Relaxed structures from a DFT study of gaseous LiH; name: lithium hydride

They can include metastable forms and fragments. An ion may have rearranged or come apart. Learned potentials proposed many of the starting structures.

The neutral form of LiH (1 H and 1 Li atoms, singlet), relaxed in ωB97X-D3(BJ):
2
pbc="F F F"
Li 0.783 0.107 0.106
H -0.783 -0.107 -0.106

The cation of LiH (1 H and 1 Li atoms, charge +1, doublet), relaxed in ωB97X-D3(BJ):
2
pbc="F F F"
Li 1.122 0.187 0.133
H -1.122 -0.187 -0.133

The anion of LiH (1 H and 1 Li atoms, charge -1, doublet), relaxed in ωB97X-D3(BJ):
2
pbc="F F F"
Li 0.821 0.111 0.097
H -0.821 -0.111 -0.097
